Relaxed structures from a DFT study of these cases:
- butanoic acid adsorbed on amorphous Si3N4 with 4.3 NH2 and 4.3 NH per nm²
- the reaction nPrCOOH → C4H7O2* + H* (by O-H scission, opening one of the surface's Si-N bonds; nPrCOOH = butanoic acid) on amorphous Si3N4 with 4.3 NH2 and 4.3 NH per nm²
- the reaction NH2* + nPrCOOH → C4H7O2* + NH3 (nPrCOOH = butanoic acid) on amorphous Si3N4 with 4.3 NH2 and 4.3 NH per nm²

They can include metastable forms and reference structures, such as a clean host or a free molecule. Learned potentials proposed many of the starting structures, and made any amorphous part.

A slab (C4H33N45O2Si31), relaxed in r2SCAN+rVV10 with the first 39 atoms held:
115
Lattice="10.7284 0 0 0.5929 10.8538 0 0 0 30" pbc="T T F"
H 2.188 4.547 6
H 5.754 2.33 6.18
H 10.494 4.26 6.169
H 3.997 7.335 6.398
H 6.981 8.052 6.418
H 3.483 2.948 6.589
H 6.258 10.457 6.727
H 5.228 4.858 6.786
Si 1.007 4.578 6.898
H 1.956 8.568 7.009
H 10.335 1.802 7.178
N 3.734 6.919 7.282
Si 5.192 1.868 7.478
N 3.711 2.662 7.536
N 8.811 6.255 7.483
H 2.967 10.382 7.474
N 5.474 0.144 7.553
H 8.732 0.884 7.606
H 11.187 8.916 7.608
N 0.959 6.191 7.706
Si 7.428 7.49 7.714
N 8.138 0.096 7.828
Si 4.791 5.75 7.882
Si 2.231 7.385 7.867
N 10.335 8.554 8.019
N 1.193 3.546 8.275
Si 10.277 6.88 8.401
N 3.258 10.443 8.433
Si 10.619 2.415 8.501
N 6.178 6.616 8.522
Si 6.696 0.455 8.708
N 6.376 2.136 8.839
Si 2.89 3.427 8.774
Si 9.291 9.658 8.783
Si 8.696 4.95 8.914
N 7.897 8.588 8.904
N 9.094 3.269 8.985
N 3.942 4.813 9.137
N 2.371 7.853 9.543
Si 2.258 0.798 9.615
N 0.537 1.143 9.567
Si 3.475 9.262 9.634
Si 7.492 3.031 9.845
N 9.796 5.969 9.788
N 7.275 4.746 9.896
N 3.079 2.266 10
N 4.976 8.637 9.989
Si 6.626 8.926 10.015
Si 6.408 6.198 10.214
N 7.101 10.53 10.342
N 9.649 10.518 10.306
Si 3.916 5.088 10.823
N 3.4 10.56 10.809
Si 10.522 0.27 10.903
Si 1.988 7.07 11.107
N 6.982 7.616 11.125
N 4.993 6.289 11.218
N 2.298 5.343 11.274
Si 10.058 5.737 11.446
N 7.77 2.464 11.468
Si 8.429 10.309 11.492
Si 3.648 2.445 11.629
N 4.635 3.794 11.632
Si 4.739 7.952 11.622
N 0.961 9.684 11.62
N 10.536 4.102 11.797
N 0.404 7.045 11.758
N 3.057 8.015 12.137
N 4.725 1.246 12.217
N 10.453 1.355 12.279
Si 9.42 2.79 12.278
N 8.98 8.837 12.332
Si 4.338 10.702 12.27
Si 1.461 4.256 12.393
Si 10.653 8.559 12.419
Si 6.431 1.745 12.538
H 4.999 4.097 12.529
N 8.757 6.026 12.523
Si 7.957 7.492 12.506
N 2.215 2.688 12.584
N 5.205 9.271 12.674
N 7.268 0.283 12.863
Si 2.14 9.364 12.851
H 6.143 9.471 12.991
Si 1.246 1.401 13.235
H 8.516 5.275 13.168
N 2.918 10.837 13.326
H 7.597 0.015 13.777
N 6.239 2.707 13.941
N 8.988 3.29 13.869
N 0.858 8.795 13.88
H 6.618 3.641 14.009
N 1.559 4.962 13.959
O 7.13 7.695 13.958
O 6.176 5.674 14.14
H 1.141 5.872 14.09
H 5.322 2.676 14.363
H 8.324 2.746 14.405
H 9.805 3.486 14.437
C 6.242 6.832 14.487
H 0.963 8.123 14.627
H 1.353 4.35 14.737
N 0.754 1.832 14.835
H 3.637 6.34 14.903
H 10.643 1.36 15.148
H 5.067 8.449 15.118
H 1.478 1.676 15.526
C 5.353 7.469 15.512
C 4.128 6.63 15.836
H 2.83 8.317 16.248
H 4.435 5.696 16.315
H 5.962 7.668 16.403
C 3.147 7.384 16.723
H 2.255 6.787 16.922
H 3.592 7.646 17.687

A slab (C4H36N46O2Si31), relaxed in r2SCAN+rVV10 with the first 39 atoms held:
119
Lattice="10.7284 0 0 0.5929 10.8538 0 0 0 30" pbc="T T F"
H 2.188 4.547 6
H 5.754 2.33 6.18
H 10.494 4.261 6.169
H 3.997 7.335 6.398
H 6.981 8.052 6.417
H 3.483 2.948 6.589
H 6.258 10.457 6.727
H 5.228 4.859 6.786
Si 1.007 4.577 6.898
H 1.956 8.568 7.009
H 10.335 1.802 7.178
N 3.734 6.919 7.282
Si 5.192 1.868 7.478
N 3.711 2.662 7.536
N 8.811 6.255 7.483
H 2.967 10.382 7.474
N 5.474 0.144 7.553
H 8.732 0.884 7.606
H 11.187 8.916 7.608
N 0.959 6.191 7.706
Si 7.428 7.49 7.714
N 8.138 0.096 7.828
Si 4.791 5.75 7.882
Si 2.231 7.385 7.867
N 10.335 8.554 8.019
N 1.193 3.546 8.275
Si 10.277 6.88 8.401
N 3.258 10.443 8.433
Si 10.619 2.415 8.501
N 6.178 6.616 8.522
Si 6.697 0.455 8.707
N 6.376 2.136 8.839
Si 2.889 3.427 8.774
Si 9.291 9.658 8.783
Si 8.696 4.95 8.914
N 7.897 8.588 8.904
N 9.094 3.269 8.985
N 3.942 4.813 9.137
N 2.371 7.853 9.543
Si 2.267 0.794 9.618
N 0.547 1.145 9.562
Si 3.488 9.261 9.63
Si 7.493 3.031 9.841
N 9.799 5.966 9.788
N 7.275 4.744 9.893
N 3.084 2.261 9.996
N 4.981 8.625 9.999
Si 6.638 8.92 10.04
Si 6.425 6.203 10.222
N 7.102 10.533 10.338
N 9.646 10.54 10.302
Si 3.927 5.089 10.822
N 3.43 10.557 10.81
Si 10.526 0.274 10.891
Si 1.967 7.071 11.1
N 7.015 7.602 11.121
N 5.008 6.281 11.247
N 2.303 5.345 11.284
Si 10.02 5.75 11.449
N 7.779 2.463 11.46
Si 8.427 10.348 11.497
Si 3.663 2.445 11.618
N 4.647 3.789 11.605
Si 4.719 7.943 11.62
N 0.971 9.681 11.588
N 10.509 4.108 11.81
N 0.386 7.046 11.764
N 3.037 7.993 12.141
N 4.738 1.264 12.239
N 10.477 1.358 12.268
Si 9.408 2.767 12.28
Si 1.436 4.237 12.334
N 8.976 8.871 12.325
Si 4.378 10.705 12.272
Si 10.642 8.581 12.401
H 5.014 4.056 12.512
N 8.713 6.028 12.513
Si 6.445 1.777 12.562
N 2.221 2.704 12.566
Si 7.932 7.531 12.558
N 5.242 9.274 12.612
Si 2.144 9.376 12.823
N 7.376 0.381 12.884
Si 1.263 1.407 13.221
H 8.59 5.334 13.247
N 2.931 10.843 13.313
H 5.829 9.124 13.428
H 7.908 10.701 13.737
N 6.208 2.781 13.915
N 8.989 3.225 13.894
N 0.855 8.827 13.859
N 1.496 4.962 13.95
H 1.127 5.908 13.964
H 6.747 3.607 14.125
N 7.152 7.76 14.076
H 5.281 2.868 14.303
H 8.358 2.608 14.392
H 2.967 4.836 14.441
H 9.825 3.316 14.461
H 6.695 6.976 14.541
H 0.989 4.4 14.63
H 3.333 7.228 14.62
H 0.942 8.19 14.636
O 3.96 4.626 14.694
N 0.789 1.89 14.817
H 7.754 8.216 14.751
H 10.758 1.336 15.198
C 4.581 5.65 15.251
H 1.56 1.85 15.475
O 5.779 5.604 15.47
C 3.717 6.847 15.577
H 5.236 8.345 15.742
H 3.021 9.536 15.839
H 2.84 6.484 16.127
C 4.42 7.951 16.35
C 3.46 9.072 16.726
H 4.881 7.524 17.245
H 2.644 8.695 17.349
H 3.971 9.857 17.287

A slab (H28N46Si31), relaxed in r2SCAN+rVV10 with the first 39 atoms held:
105
Lattice="10.7284 0 0 0.5929 10.8538 0 0 0 30" pbc="T T F"
H 2.188 4.547 6
H 5.754 2.33 6.18
H 10.494 4.261 6.169
H 3.997 7.335 6.398
H 6.981 8.052 6.417
H 3.483 2.948 6.589
H 6.258 10.457 6.727
H 5.228 4.859 6.786
Si 1.007 4.577 6.898
H 1.956 8.568 7.009
H 10.335 1.802 7.178
N 3.734 6.919 7.282
Si 5.192 1.868 7.478
N 3.711 2.662 7.536
N 8.811 6.255 7.483
H 2.967 10.382 7.474
N 5.474 0.144 7.553
H 8.732 0.884 7.606
H 11.187 8.916 7.608
N 0.959 6.191 7.706
Si 7.428 7.49 7.714
N 8.138 0.096 7.828
Si 4.791 5.75 7.882
Si 2.231 7.385 7.867
N 10.335 8.554 8.019
N 1.193 3.546 8.275
Si 10.277 6.88 8.401
N 3.258 10.443 8.433
Si 10.619 2.415 8.501
N 6.178 6.616 8.522
Si 6.697 0.455 8.707
N 6.376 2.136 8.839
Si 2.889 3.427 8.774
Si 9.291 9.658 8.783
Si 8.696 4.95 8.914
N 7.897 8.588 8.904
N 9.094 3.269 8.985
N 3.942 4.813 9.137
N 2.371 7.853 9.543
Si 2.259 0.794 9.616
N 0.537 1.136 9.562
Si 3.486 9.261 9.629
Si 7.496 3.029 9.838
N 9.804 5.959 9.787
N 7.273 4.74 9.89
N 3.076 2.26 9.996
N 4.979 8.626 10.002
Si 6.639 8.916 10.04
Si 6.424 6.199 10.215
N 7.1 10.53 10.344
N 9.642 10.517 10.318
Si 3.916 5.101 10.822
N 3.424 10.559 10.808
Si 10.522 0.267 10.899
Si 1.96 7.071 11.101
N 7.044 7.586 11.093
N 5.012 6.286 11.248
N 2.29 5.349 11.265
Si 10.04 5.741 11.449
N 7.788 2.461 11.458
Si 8.421 10.336 11.512
Si 3.653 2.448 11.62
N 4.631 3.794 11.595
Si 4.696 7.946 11.618
N 0.961 9.682 11.614
N 10.533 4.113 11.832
N 11.106 7.058 11.76
N 3.03 7.995 12.143
N 4.74 1.27 12.239
N 10.479 1.356 12.27
Si 9.434 2.776 12.274
Si 4.377 10.707 12.262
Si 1.471 4.264 12.397
Si 10.632 8.577 12.426
N 8.952 8.862 12.384
Si 6.448 1.776 12.543
H 5.08 4.033 12.472
N 8.725 6.017 12.509
Si 7.917 7.501 12.541
N 2.224 2.695 12.581
N 5.264 9.278 12.587
Si 2.141 9.369 12.84
N 7.385 0.392 12.899
Si 1.268 1.399 13.224
H 8.593 5.318 13.232
N 2.943 10.832 13.317
H 5.741 9.113 13.466
H 7.844 10.674 13.72
N 6.197 2.847 13.851
N 9.003 3.208 13.906
N 0.857 8.815 13.878
N 1.621 4.983 13.953
N 7.019 7.607 14.029
H 1.311 5.938 14.061
H 6.899 3.488 14.185
H 6.398 6.831 14.229
H 8.555 2.454 14.416
H 5.338 2.832 14.375
H 9.85 3.436 14.419
H 0.962 8.152 14.632
H 1.365 4.416 14.75
N 0.782 1.831 14.831
H 7.597 7.771 14.843
H 10.725 1.287 15.169
H 1.537 1.721 15.498

A slab (H28N46Si31), relaxed in r2SCAN+rVV10 with the first 39 atoms held:
105
Lattice="10.7284 0 0 0.5929 10.8538 0 0 0 30" pbc="T T F"
H 2.188 4.547 6
H 5.754 2.33 6.18
H 10.494 4.26 6.169
H 3.997 7.335 6.398
H 6.981 8.052 6.418
H 3.483 2.948 6.589
H 6.258 10.457 6.727
H 5.228 4.858 6.786
Si 1.007 4.578 6.898
H 1.956 8.568 7.009
H 10.335 1.802 7.178
N 3.734 6.919 7.282
Si 5.192 1.868 7.478
N 3.711 2.662 7.536
N 8.811 6.255 7.483
H 2.967 10.382 7.474
N 5.474 0.144 7.553
H 8.732 0.884 7.606
H 11.187 8.916 7.608
N 0.959 6.191 7.706
Si 7.428 7.49 7.714
N 8.138 0.096 7.828
Si 4.791 5.75 7.882
Si 2.231 7.385 7.867
N 10.335 8.554 8.019
N 1.193 3.546 8.276
Si 10.277 6.88 8.401
N 3.258 10.443 8.433
Si 10.619 2.415 8.501
N 6.178 6.616 8.522
Si 6.696 0.455 8.708
N 6.376 2.136 8.84
Si 2.89 3.427 8.774
Si 9.291 9.658 8.783
Si 8.696 4.95 8.914
N 7.897 8.588 8.904
N 9.094 3.269 8.985
N 3.942 4.813 9.137
N 2.371 7.853 9.543
Si 2.26 0.795 9.617
N 0.538 1.134 9.558
Si 3.487 9.26 9.627
Si 7.498 3.028 9.837
N 9.798 5.967 9.785
N 7.273 4.739 9.891
N 3.067 2.266 10.007
N 4.98 8.624 9.998
Si 6.639 8.916 10.039
Si 6.424 6.198 10.215
N 7.101 10.53 10.345
N 9.645 10.517 10.316
Si 3.917 5.095 10.823
N 3.43 10.558 10.805
Si 10.525 0.267 10.897
Si 1.964 7.065 11.101
N 7.038 7.587 11.096
N 5.013 6.282 11.247
N 2.292 5.341 11.27
Si 10.037 5.744 11.443
N 7.791 2.458 11.457
Si 8.424 10.338 11.511
Si 3.646 2.45 11.634
N 4.626 3.793 11.604
Si 4.702 7.942 11.612
N 0.966 9.681 11.612
N 10.527 4.111 11.797
N 11.111 7.052 11.761
N 3.035 7.987 12.146
N 4.742 1.271 12.245
N 10.482 1.358 12.264
Si 9.441 2.778 12.272
Si 4.383 10.704 12.258
Si 1.444 4.256 12.394
Si 10.637 8.575 12.423
N 8.958 8.862 12.376
Si 6.454 1.777 12.538
H 5.101 4.013 12.474
N 8.726 6.019 12.507
Si 7.92 7.505 12.54
N 2.222 2.701 12.614
N 5.269 9.275 12.581
Si 2.148 9.365 12.839
N 7.387 0.391 12.9
Si 1.264 1.385 13.242
H 8.605 5.332 13.243
N 2.954 10.826 13.312
H 5.759 9.114 13.454
H 7.842 10.666 13.717
N 6.212 2.893 13.815
N 9.047 3.231 13.905
N 0.861 8.811 13.876
N 1.387 4.951 13.976
H 1.385 5.959 14.025
N 7.034 7.625 14.033
H 6.987 3.433 14.174
H 6.396 6.863 14.235
H 9.887 3.578 14.365
H 8.695 2.466 14.468
H 5.465 2.737 14.473
H 0.955 8.147 14.63
H 2.013 4.559 14.664
H 7.627 7.761 14.842
N 0.749 1.72 14.852
H 10.651 1.201 15.118
H 1.465 1.535 15.543

A slab (C4H36N46O2Si31), relaxed in r2SCAN+rVV10 with the first 39 atoms held:
119
Lattice="10.7284 0 0 0.5929 10.8538 0 0 0 30" pbc="T T F"
H 2.188 4.547 6
H 5.754 2.33 6.18
H 10.494 4.26 6.169
H 3.997 7.335 6.398
H 6.981 8.052 6.418
H 3.483 2.948 6.589
H 6.258 10.457 6.727
H 5.228 4.858 6.786
Si 1.007 4.578 6.898
H 1.956 8.568 7.009
H 10.335 1.802 7.178
N 3.734 6.919 7.282
Si 5.192 1.868 7.478
N 3.711 2.662 7.536
N 8.811 6.255 7.483
H 2.967 10.382 7.474
N 5.474 0.144 7.553
H 8.732 0.884 7.606
H 11.187 8.916 7.608
N 0.959 6.191 7.706
Si 7.428 7.49 7.714
N 8.138 0.096 7.828
Si 4.791 5.75 7.882
Si 2.231 7.385 7.867
N 10.335 8.554 8.019
N 1.193 3.546 8.276
Si 10.277 6.88 8.401
N 3.258 10.443 8.433
Si 10.619 2.415 8.501
N 6.178 6.616 8.522
Si 6.696 0.455 8.708
N 6.376 2.136 8.84
Si 2.89 3.427 8.774
Si 9.291 9.658 8.783
Si 8.696 4.95 8.914
N 7.897 8.588 8.904
N 9.094 3.269 8.985
N 3.942 4.813 9.137
N 2.371 7.853 9.543
Si 2.231 0.795 9.617
N 0.52 1.121 9.61
Si 3.473 9.265 9.625
Si 7.503 3.029 9.835
N 9.805 5.949 9.779
N 7.269 4.738 9.884
N 3.07 2.256 9.991
N 4.978 8.669 9.995
Si 6.641 8.92 10.03
Si 6.406 6.19 10.208
N 7.133 10.534 10.325
N 9.726 10.44 10.357
Si 3.906 5.117 10.817
N 3.343 10.544 10.818
Si 10.559 0.221 11.037
Si 1.957 7.113 11.113
N 6.988 7.582 11.084
N 4.989 6.304 11.23
N 2.298 5.394 11.293
Si 10.032 5.75 11.441
N 7.82 2.462 11.45
Si 8.428 10.329 11.496
Si 3.675 2.48 11.597
N 4.658 3.818 11.561
Si 4.714 7.966 11.604
N 11.086 7.092 11.698
N 10.54 4.137 11.858
N 3.037 8.034 12.132
N 0.843 9.696 12.135
N 4.775 1.287 12.168
Si 4.388 10.745 12.228
N 10.535 1.4 12.32
Si 9.458 2.793 12.295
N 8.84 8.854 12.315
H 5.111 4.028 12.446
Si 1.47 4.321 12.412
Si 6.476 1.785 12.517
N 8.7 6.027 12.48
Si 7.843 7.491 12.541
Si 10.471 8.443 12.547
N 2.271 2.778 12.578
N 5.261 9.31 12.577
N 7.416 0.404 12.89
Si 2.284 9.374 13.029
N 2.424 0.085 13.303
Si 1.345 1.485 13.254
H 8.634 5.377 13.256
H 5.704 9.146 13.475
H 7.811 10.657 13.68
N 6.189 2.893 13.792
N 9.008 3.186 13.929
N 1.447 5.148 13.939
N 6.976 7.582 14.038
H 2.169 5.846 14.076
H 6.948 3.429 14.188
N 10.542 7.997 14.249
H 6.37 6.805 14.27
H 10.866 7.029 14.309
H 10.557 10.379 14.274
H 8.602 2.393 14.418
H 5.424 2.722 14.425
H 9.853 3.416 14.446
O 1.98 8.798 14.544
N 0.91 2.009 14.846
H 1.375 4.556 14.757
H 7.611 7.738 14.813
C 0.655 8.795 15.088
O 10.87 10.122 15.155
H 0.318 1.348 15.341
H 1.738 2.14 15.419
H 0.759 7.162 16.437
C 0.738 8.254 16.512
H 2.316 10.677 16.507
H 2.848 8.313 16.875
H 10.529 8.524 17.004
C 1.94 8.716 17.33
C 2.084 10.226 17.472
H 1.162 10.681 17.845
H 2.889 10.472 18.167
H 1.857 8.26 18.322

A slab (C4H36N46O2Si31), relaxed in r2SCAN+rVV10 with the first 39 atoms held:
119
Lattice="10.7284 0 0 0.5929 10.8538 0 0 0 30" pbc="T T F"
H 2.188 4.547 6
H 5.754 2.33 6.18
H 10.494 4.26 6.169
H 3.997 7.335 6.398
H 6.981 8.052 6.418
H 3.483 2.948 6.589
H 6.258 10.457 6.727
H 5.228 4.858 6.786
Si 1.007 4.578 6.898
H 1.956 8.568 7.009
H 10.335 1.802 7.178
N 3.734 6.919 7.282
Si 5.192 1.868 7.478
N 3.711 2.662 7.536
N 8.811 6.255 7.483
H 2.967 10.382 7.474
N 5.474 0.144 7.553
H 8.732 0.884 7.606
H 11.187 8.916 7.608
N 0.959 6.191 7.706
Si 7.428 7.49 7.714
N 8.138 0.096 7.828
Si 4.791 5.75 7.882
Si 2.231 7.385 7.867
N 10.335 8.554 8.019
N 1.193 3.546 8.276
Si 10.277 6.88 8.401
N 3.258 10.443 8.433
Si 10.619 2.415 8.501
N 6.178 6.616 8.522
Si 6.696 0.455 8.708
N 6.376 2.136 8.84
Si 2.89 3.427 8.774
Si 9.291 9.658 8.783
Si 8.696 4.95 8.914
N 7.897 8.588 8.904
N 9.094 3.269 8.985
N 3.942 4.813 9.137
N 2.371 7.853 9.543
Si 2.239 0.798 9.612
N 0.524 1.114 9.591
Si 3.466 9.266 9.633
Si 7.501 3.028 9.833
N 9.8 5.989 9.795
N 7.272 4.738 9.884
N 3.068 2.261 9.996
N 4.978 8.667 9.965
Si 6.632 8.931 10.012
Si 6.397 6.181 10.201
N 9.712 10.448 10.347
N 7.125 10.538 10.323
Si 3.889 5.103 10.819
N 3.365 10.557 10.816
Si 10.556 0.218 11.005
Si 1.957 7.101 11.13
N 6.933 7.597 11.092
N 4.985 6.28 11.216
N 2.273 5.368 11.283
N 7.813 2.461 11.449
Si 10.033 5.779 11.457
Si 8.424 10.324 11.49
Si 3.66 2.463 11.613
N 4.626 3.811 11.589
Si 4.76 7.952 11.572
N 10.514 4.142 11.797
N 11.112 7.087 11.846
N 0.889 9.689 12.039
N 3.084 8.026 12.079
N 4.77 1.282 12.19
Si 4.397 10.729 12.233
N 10.519 1.401 12.278
Si 9.458 2.791 12.265
N 8.84 8.829 12.28
Si 1.431 4.261 12.383
Si 6.477 1.779 12.523
H 5.096 4.028 12.463
N 8.683 6.027 12.475
Si 7.83 7.487 12.524
N 2.239 2.729 12.589
Si 10.483 8.521 12.606
N 5.28 9.303 12.563
N 7.414 0.394 12.884
Si 2.298 9.323 12.97
Si 1.315 1.4 13.24
H 8.515 5.322 13.18
N 2.425 0.025 13.318
H 5.74 9.163 13.456
H 7.821 10.657 13.682
N 6.216 2.891 13.799
N 9.076 3.236 13.906
N 1.297 4.872 13.998
H 0.988 5.837 14.049
N 6.941 7.552 14.017
H 6.14 6.935 14.099
H 7.006 3.389 14.186
H 9.828 3.786 14.316
N 10.413 8.45 14.343
O 1.956 8.528 14.374
H 8.815 2.481 14.528
H 5.482 2.702 14.463
H 2.128 4.776 14.569
H 9.587 8.875 14.739
H 7.53 7.391 14.826
N 0.837 1.523 14.89
H 0.244 2.289 15.17
C 0.825 8.624 15.22
H 0.83 10.61 15.341
H 1.603 1.427 15.545
H 0.794 6.566 15.816
O 0.765 9.826 15.927
C 0.919 7.54 16.291
H 3.055 7.486 16.409
H 10.785 7.68 16.951
C 2.208 7.568 17.097
H 2.179 5.466 17.64
H 2.302 8.537 17.591
C 2.257 6.444 18.123
H 3.187 6.459 18.695
H 1.431 6.521 18.833
